Relaxed surfaces of AlTl3Se4 (I-42m)

Miller indices refer to the conventional cell with roughly a = 8.0 Å, c = 6.7 Å. A slab's termination, or an adsorbate's site, needn't be the most stable one. Unless it was free, the lattice is the bulk crystal's, which may come from another functional.

A (110) slab (3 Al, 12 Se and 9 Tl atoms), relaxed in r2SCAN+rVV10:
24
Lattice="6.6086 0 0 -3.1813 5.7925 0 0 0 31.4629" pbc="T T F"
Tl -0.836 4.093 7.555
Se 1.042 1.619 8.116
Tl 6.536 0.093 9.999
Al 1.764 2.873 10.036
Se 0.806 5.108 9.996
Se 4.145 3.282 10.071
Se 0.962 1.619 11.951
Tl -0.73 4.376 12.848
Tl 4.164 1.472 12.924
Se 2.679 4.531 13.816
Al 0.014 0.014 15.731
Se 2.414 0.34 15.731
Se -0.895 2.263 15.731
Tl 1.699 2.929 15.731
Se 2.679 4.531 17.647
Tl 4.164 1.472 18.539
Tl -0.73 4.376 18.614
Se 0.962 1.619 19.512
Al 1.764 2.873 21.427
Se 4.145 3.282 21.392
Tl 6.536 0.093 21.464
Se 0.806 5.108 21.466
Se 1.042 1.619 23.347
Tl -0.836 4.093 23.908

A (100) slab (3 Al, 12 Se and 9 Tl atoms), relaxed in r2SCAN+rVV10:
24
Lattice="6.7305 0 0 0 8.0435 0 0 0 25.1503" pbc="T T F"
Se 1.455 1.371 7.246
Se 5.276 6.673 7.246
Tl 3.365 0 8.434
Al 0 0 8.579
Tl 0 4.022 8.659
Tl 3.365 4.022 8.702
Se 5.213 1.368 9.921
Se 1.518 6.676 9.921
Se 1.884 2.68 11.209
Se 4.846 5.364 11.209
Tl 0 0 12.575
Tl 3.365 0 12.575
Tl 0 4.022 12.575
Al 3.365 4.022 12.575
Se 4.846 2.68 13.941
Se 1.884 5.364 13.941
Se 1.518 1.368 15.23
Se 5.213 6.676 15.23
Tl 3.365 4.022 16.448
Tl 0 4.022 16.492
Al 0 0 16.572
Tl 3.365 0 16.717
Se 5.276 1.371 17.905
Se 1.455 6.673 17.905

A (110) slab (4 Al, 16 Se and 12 Tl atoms), relaxed in r2SCAN+rVV10 with the first 12 atoms held:
32
Lattice="6.6086 0 0 -3.1813 5.7925 0 0 0 37.1505" pbc="T T F"
Al 0 0 15.731
Se 2.404 0.305 15.731
Se -0.89 2.254 15.731
Tl 1.714 2.896 15.731
Se 2.67 4.513 17.645
Tl 4.161 1.448 18.575
Tl -0.734 4.344 18.575
Se 0.957 1.617 19.505
Tl 0 0 21.419
Al 1.714 2.896 21.419
Se 4.118 3.201 21.419
Se 0.823 5.151 21.419
Tl -0.835 4.081 7.556
Se 1.042 1.606 8.117
Tl 6.539 0.079 9.998
Al 1.764 2.86 10.037
Se 0.808 5.095 9.998
Se 4.146 3.267 10.072
Se 0.963 1.605 11.953
Tl -0.732 4.364 12.849
Tl 4.169 1.459 12.923
Se 2.673 4.51 13.815
Se 0.959 1.614 23.335
Tl -0.726 4.355 24.228
Tl 4.163 1.468 24.301
Se 2.677 4.501 25.198
Se 2.432 0.371 27.078
Al -3.131 5.756 27.114
Se -0.906 2.199 27.153
Tl 1.644 2.975 27.152
Se 2.756 4.502 29.033
Tl 4.06 1.185 29.594
